Relaxed structures from a DFT study of interstitial H in amorphous In-Ga-Zn oxide (In:Ga:Zn = 5:1:6)

They can include metastable forms and reference structures, such as a clean host or a free molecule. Learned potentials proposed many of the starting structures, and made any amorphous part.

A periodic cell (Ga6HIn30O90Zn36, charge -1), relaxed in r2SCAN:
163
Lattice="12.6607 0 0 0 12.6607 0 0 0 12.6607" pbc="T T T"
O 7.407 0.526 0.142
O 10.005 4.37 0.091
Zn 0.449 7.049 0.113
Zn 2.454 2.201 0.197
O 11.243 7.835 0.209
O 5.709 7.039 0.305
O 2.442 11.779 0.361
O 2.828 4.156 0.542
In 3.854 5.994 0.53
Zn 5.864 2.001 0.583
O 6.964 3.633 0.638
In 2.676 9.71 0.678
O 6.969 9.519 0.835
In 11.709 0.472 0.917
In 6.196 11.458 0.859
In 6.886 5.628 1.325
O 3.305 7.771 1.481
O 11.987 2.588 1.566
O 8.674 6.912 1.564
Ga 10.256 3.37 1.723
Zn 5.212 8.511 1.656
O 4.517 10.361 1.682
Zn 9.81 10.71 1.745
O 11.625 9.881 1.844
Zn 8.323 0.759 1.904
O 2.286 1.747 2.087
O 0.496 6.827 2.098
O 4.843 5.136 2.232
Zn 2.409 12.44 2.235
Zn 11.459 7.94 2.261
Zn 7.791 8.483 2.321
O 10.122 12.575 2.273
O 5.379 2.367 2.453
O 8.886 2.474 2.496
O 2.007 9.975 2.632
In 3.498 3.509 2.685
O 6.626 12.5 2.678
O 10.8 4.654 2.958
Zn 0.014 5.172 2.962
Zn 7.215 3.245 3.07
O 0.459 12.455 3.121
O 6.063 7.721 3.205
O 8.667 9.979 3.179
In 0.506 2.191 3.318
O 7.569 5.158 3.28
Zn 9.463 6.014 3.29
In 2.157 7.787 3.252
O 1.542 4.004 3.545
In 0.184 10.315 3.531
Zn 4.069 10.42 3.625
Zn 4.909 6.234 3.834
O 3.548 12.31 3.895
H 0.716 0.078 4.046
In 5.213 0.983 4.012
O 10.543 7.585 3.961
Zn 7.422 11.271 4.021
O 3.008 6.063 4.165
In 10.455 0.147 4.394
O 11.338 2.039 4.448
O 0.566 8.433 4.481
O 3.658 8.756 4.615
O 11.086 10.77 4.618
O 8.459 0.063 4.806
O 3.96 2.7 4.767
O 5.823 10.524 4.77
O 6.9 2.533 4.919
Zn 10.67 3.859 5.009
Zn 7.64 6.11 5.043
Zn 5.82 8.599 4.971
In 9.557 9.228 5.037
O 12.489 5.152 5.082
O 1.104 1.157 5.183
Ga 1.752 5.26 5.234
O 9.38 5.301 5.424
O 7.785 8.04 5.352
Zn 5.456 3.631 5.622
O 5.759 5.584 5.615
O 1.24 10.779 5.563
Zn 2.49 12.278 5.564
In 12.002 7.096 5.675
Ga 7.598 1.176 5.962
Zn 2.434 2.286 6.024
O 5.845 0.415 6.105
In 2.305 8.977 6.192
O 1.454 6.898 6.362
Zn 12.191 1.45 6.51
Zn 5.4 11.19 6.532
O 2.037 4.079 6.643
O 11.191 8.821 6.629
In 12.084 10.754 6.581
O 8.685 10.395 6.675
O 11.007 12.54 6.652
O 10.947 3.081 6.92
O 5.513 8.209 7.017
O 3.06 0.728 7.123
O 3.565 10.665 7.099
Ga 5.322 6.413 7.208
Zn 7.484 8.95 7.217
Zn 9.447 5.57 7.33
O 8.427 1.141 7.588
Zn 4.879 1.306 7.578
O 5.294 3.261 7.578
In 12.627 4.07 7.726
O 11.354 6.039 7.657
O 0.629 2.094 8.018
O 8.688 7.533 8.001
In 9.303 11.899 8
Zn 3.387 4.062 8.117
O 3.81 5.959 8.146
Zn 1.904 6.668 8.232
O 6.159 10.519 8.248
O 8.436 4.177 8.268
O 2.504 8.494 8.334
O 0.484 11.056 8.439
In 9.803 2.564 8.646
In 10.659 8.182 8.596
In 2.552 11.919 8.588
Ga 6.672 3.946 8.695
O 6.322 5.811 8.7
In 4.476 9.271 8.73
O 1.132 5.167 9.151
O 10.397 10.203 9.219
O 4.864 0.6 9.376
O 12.58 7.904 9.47
O 10.662 0.253 9.555
Zn 1.442 1.926 9.702
Ga 11.762 11.456 9.659
O 3.083 3.159 9.767
O 11.316 3.768 9.758
In 7.817 6.929 9.786
In 11.938 5.896 9.947
In 6.225 11.82 9.872
Zn 4.736 6.361 9.967
O 3.174 10.447 10.038
O 8.243 11.697 9.997
O 5.668 8.087 10.099
In 1.358 9.272 10.076
O 10.086 6.736 10.21
O 8.677 2.172 10.347
O 1.991 0.207 10.407
O 6.191 3.478 10.377
Zn 4.69 2.284 10.489
Zn 9.122 10.095 10.862
In 2.008 4.506 11.107
O 12.627 10.7 11.109
O 3.351 6.084 11.173
O 8.314 8.439 11.202
In 9.172 0.399 11.361
O 0.988 2.619 11.54
O 7.83 5.742 11.529
Zn 3.667 12.304 11.501
In 8.067 3.679 11.569
O 5.335 11.264 11.631
In 11.656 3.297 11.819
O 0.147 5.363 11.822
Zn 6.46 8.549 11.862
Zn 0.858 12.305 11.974
O 1.448 8.6 12.092
O 4.237 1.501 12.235
In 9.568 6.741 12.295
O 10.405 1.652 12.428
O 9.915 11.044 12.387
Zn 11.626 9.768 12.515

A periodic cell (Ga6HIn30O90Zn36, charge -1), relaxed in HSE06:
163
Lattice="12.6607 0 0 0 12.6607 0 0 0 12.6607" pbc="T T T"
O 7.42 0.505 0.133
O 10.019 4.328 0.079
Zn 0.441 7.061 0.108
Zn 2.442 2.225 0.209
O 11.232 7.838 0.212
O 5.71 6.998 0.321
O 2.456 11.765 0.363
Zn 5.864 2.008 0.6
O 6.949 3.653 0.612
O 2.802 4.17 0.568
In 3.847 5.983 0.552
In 2.681 9.704 0.692
O 6.945 9.498 0.832
In 11.722 0.471 0.917
In 6.197 11.439 0.853
In 6.873 5.61 1.357
O 8.658 6.892 1.548
O 3.308 7.76 1.494
O 11.979 2.546 1.6
Ga 10.271 3.36 1.717
Zn 5.209 8.493 1.666
O 4.519 10.347 1.68
Zn 9.831 10.714 1.762
Zn 8.332 0.752 1.885
O 11.635 9.878 1.851
O 2.284 1.749 2.098
O 0.503 6.82 2.085
Zn 2.408 12.443 2.234
O 4.823 5.12 2.251
Zn 11.488 7.942 2.278
Zn 7.79 8.472 2.316
O 10.132 12.578 2.277
O 5.385 2.366 2.472
O 8.879 2.475 2.46
O 2.004 9.967 2.629
In 3.49 3.496 2.699
O 6.613 12.494 2.66
O 10.808 4.644 2.946
Zn 0.028 5.166 2.95
Zn 7.238 3.238 3.107
O 0.48 12.447 3.138
O 6.057 7.71 3.22
O 8.663 9.973 3.177
In 0.504 2.179 3.333
O 7.57 5.155 3.285
Zn 9.472 6 3.29
In 2.147 7.794 3.253
In 0.188 10.322 3.528
O 1.539 3.983 3.559
Zn 4.074 10.419 3.623
Zn 4.878 6.234 3.842
O 3.555 12.31 3.901
In 5.206 0.982 4.012
O 10.526 7.59 3.959
Zn 7.417 11.277 4.005
H 0.731 0.075 4.058
O 2.975 6.074 4.167
In 10.448 0.145 4.396
O 0.531 8.429 4.427
O 11.341 2.022 4.471
O 3.646 8.757 4.617
O 11.087 10.777 4.612
O 8.457 0.068 4.801
O 3.963 2.695 4.772
O 5.827 10.528 4.776
O 6.909 2.54 4.944
Zn 10.687 3.87 5.009
Zn 7.626 6.113 5.045
Zn 5.833 8.608 4.974
In 9.559 9.236 5.029
O 12.488 5.191 5.054
O 1.106 1.149 5.188
Ga 1.734 5.269 5.243
O 9.368 5.296 5.412
O 7.799 8.047 5.352
Zn 5.455 3.631 5.636
O 5.743 5.596 5.625
O 1.237 10.752 5.569
Zn 2.49 12.268 5.573
In 12.007 7.118 5.655
Ga 7.596 1.168 5.963
Zn 2.427 2.288 6.022
O 5.839 0.427 6.1
In 2.329 8.988 6.204
O 1.445 6.936 6.348
Zn 12.185 1.447 6.52
Zn 5.398 11.197 6.535
O 2.017 4.085 6.645
O 11.196 8.826 6.618
In 12.083 10.75 6.568
O 11.012 12.525 6.649
O 8.702 10.399 6.685
O 10.95 3.097 6.929
O 5.526 8.221 7.023
O 3.044 0.725 7.144
O 3.554 10.682 7.09
Ga 5.316 6.429 7.218
Zn 7.509 8.941 7.208
Zn 9.462 5.577 7.311
O 8.445 1.137 7.576
Zn 4.865 1.308 7.585
O 5.277 3.274 7.586
O 11.362 6.053 7.65
In 12.617 4.056 7.77
O 0.616 2.095 8.033
O 8.705 7.528 8.004
In 9.316 11.902 8.005
Zn 3.363 4.087 8.13
O 3.805 5.976 8.15
O 8.415 4.191 8.243
Zn 1.881 6.685 8.218
O 2.527 8.502 8.328
O 6.135 10.543 8.264
O 0.473 11.053 8.424
In 9.767 2.599 8.62
In 10.684 8.173 8.58
In 2.525 11.902 8.585
Ga 6.655 3.968 8.689
O 6.318 5.829 8.703
In 4.481 9.286 8.734
O 1.129 5.173 9.15
O 10.392 10.167 9.224
O 4.907 0.634 9.386
O 12.615 7.9 9.442
O 10.66 0.201 9.555
Zn 1.458 1.927 9.71
O 11.304 3.791 9.735
Ga 11.757 11.41 9.656
O 3.075 3.18 9.783
In 7.838 6.923 9.771
In 11.947 5.912 9.949
In 6.223 11.833 9.88
Zn 4.714 6.383 9.973
O 3.167 10.447 10.015
O 8.235 11.706 9.993
O 5.642 8.097 10.101
In 1.381 9.255 10.087
O 10.117 6.773 10.212
O 1.997 0.202 10.399
O 8.726 2.194 10.356
O 6.218 3.471 10.366
Zn 4.693 2.307 10.492
Zn 9.106 10.094 10.849
In 1.994 4.514 11.12
O 12.636 10.668 11.1
O 3.363 6.051 11.202
O 8.301 8.429 11.188
In 9.185 0.396 11.342
O 0.969 2.638 11.54
O 7.877 5.738 11.485
Zn 3.67 12.34 11.514
In 8.067 3.685 11.565
O 5.334 11.3 11.634
In 11.632 3.281 11.773
O 0.146 5.376 11.805
Zn 6.458 8.499 11.866
Zn 0.867 12.268 11.97
O 1.497 8.586 12.085
O 4.231 1.534 12.242
In 9.555 6.775 12.285
O 10.444 1.618 12.394
O 9.906 11.019 12.385
Zn 11.598 9.779 12.52

A periodic cell (Ga6In30O90Zn36), relaxed in r2SCAN:
162
Lattice="12.6607 0 0 0 12.6607 0 0 0 12.6607" pbc="T T T"
O 7.76 0.267 0.106
O 10.045 3.892 0.137
Zn 0.421 7.053 0.089
Zn 2.405 2.272 0.247
O 5.672 7.033 0.285
O 11.241 7.869 0.335
O 2.165 11.945 0.26
O 2.806 4.21 0.591
In 3.793 6.066 0.569
Zn 5.479 2.382 0.676
O 6.895 3.638 0.651
In 2.581 9.852 0.654
O 6.892 9.52 0.816
In 6.219 11.509 0.798
In 6.847 5.642 1.319
In 11.633 0.285 1.359
O 3.259 7.891 1.437
O 11.901 2.382 1.6
O 8.612 6.936 1.552
Zn 5.145 8.6 1.615
O 4.442 10.488 1.58
Zn 9.723 10.601 1.688
O 11.658 10.06 1.79
Zn 8.195 0.808 1.915
Ga 10.283 3.299 1.888
O 0.57 6.756 2.03
O 2.315 1.826 2.128
Zn 2.368 12.51 2.184
O 4.812 5.195 2.252
Zn 7.701 8.48 2.34
Zn 11.635 8.039 2.395
O 9.913 12.478 2.359
O 5.341 2.497 2.585
O 8.835 2.458 2.573
O 2.03 10.078 2.644
O 6.529 12.568 2.645
In 3.411 3.625 2.808
Zn 0.056 5.094 2.764
O 0.382 12.543 2.79
O 10.848 4.673 2.98
Zn 7.197 3.282 3.186
Zn 9.445 6.019 3.232
In 2.126 7.838 3.228
O 5.982 7.79 3.179
O 8.589 9.983 3.169
O 7.579 5.19 3.27
In 0.513 2.034 3.422
In 0.203 10.494 3.505
O 1.399 3.974 3.595
Zn 4.023 10.455 3.573
Zn 4.871 6.301 3.859
O 10.454 7.561 3.938
O 3.477 12.342 3.853
In 5.105 1.022 4.04
Zn 7.354 11.328 3.977
O 2.94 6.032 4.075
O 0.308 8.418 4.119
O 11.239 2.031 4.41
In 10.35 0.149 4.486
O 3.622 8.755 4.582
O 11.055 10.786 4.589
O 5.762 10.558 4.738
O 3.87 2.722 4.841
O 8.36 0.07 4.895
O 6.897 2.645 5.038
Zn 5.83 8.638 4.974
In 9.51 9.225 5
Zn 10.637 3.821 5.053
Zn 7.637 6.082 5.062
Ga 1.71 5.285 5.215
O 1.023 1.188 5.277
O 7.755 8.017 5.335
O 12.456 5.084 5.371
Zn 2.319 12.359 5.439
O 9.344 5.235 5.465
O 1.238 10.705 5.519
O 5.722 5.625 5.636
In 11.964 7.12 5.561
Zn 5.364 3.671 5.665
Ga 7.534 1.238 6.029
O 5.79 0.458 6.091
Zn 2.307 2.321 6.205
O 1.406 7.064 6.271
In 2.426 9.031 6.263
In 12.059 10.712 6.521
Zn 5.42 11.219 6.529
Zn 12.143 1.434 6.585
O 2.126 4.2 6.639
O 11.163 8.789 6.578
O 10.976 12.51 6.643
O 8.65 10.353 6.653
O 10.909 3.026 6.965
O 5.537 8.24 7.043
O 3.033 0.675 7.063
O 3.61 10.642 7.134
Zn 7.5 8.885 7.23
Ga 5.334 6.442 7.257
Zn 9.431 5.479 7.359
Zn 4.807 1.339 7.555
O 5.272 3.285 7.629
In 12.604 4.181 7.584
O 8.357 1.156 7.679
O 11.288 6.04 7.737
O 0.735 2.228 7.909
O 8.665 7.457 8.025
In 9.234 11.871 7.953
Zn 3.379 4.186 8.153
O 3.775 6.077 8.152
Zn 1.772 6.75 8.208
O 6.163 10.604 8.266
O 2.53 8.521 8.38
O 0.482 11.015 8.352
O 8.483 4.149 8.47
In 2.536 11.906 8.528
In 10.692 8.089 8.55
In 9.849 2.49 8.732
Ga 6.678 3.897 8.73
O 6.273 5.753 8.784
In 4.498 9.35 8.775
O 1.119 5.175 9.106
O 10.381 10.107 9.166
O 4.838 0.633 9.347
O 10.649 0.18 9.402
O 12.636 7.851 9.438
Ga 11.729 11.375 9.532
Zn 1.518 2.074 9.611
O 3.152 3.275 9.815
O 11.396 3.699 9.755
In 7.866 6.772 9.811
In 6.27 11.937 9.868
In 11.912 5.811 9.992
Zn 4.592 6.485 9.97
O 8.277 11.665 9.973
O 5.601 8.127 10.11
In 1.344 9.28 10.077
O 3.122 10.501 10.082
O 2.02 0.323 10.251
O 10.119 6.784 10.275
O 6.441 3.144 10.365
Zn 4.704 2.275 10.478
Zn 9.1 9.999 10.748
O 9.33 2.129 10.775
O 12.608 10.777 11.03
In 1.964 4.555 11.133
O 3.254 6.175 11.219
O 8.232 8.393 11.175
In 9.438 0.136 11.413
O 1.019 2.606 11.525
Zn 3.581 12.322 11.457
O 7.95 5.658 11.607
O 5.306 11.423 11.602
Zn 0.741 12.504 11.632
In 11.593 2.941 11.732
In 8.139 3.571 11.669
O 0.142 5.383 11.844
Zn 6.39 8.543 11.845
O 11.59 0.685 12.014
O 1.263 8.745 12.149
O 4.17 1.567 12.244
In 9.507 6.99 12.311
O 9.946 10.837 12.341
Zn 11.756 9.731 12.488
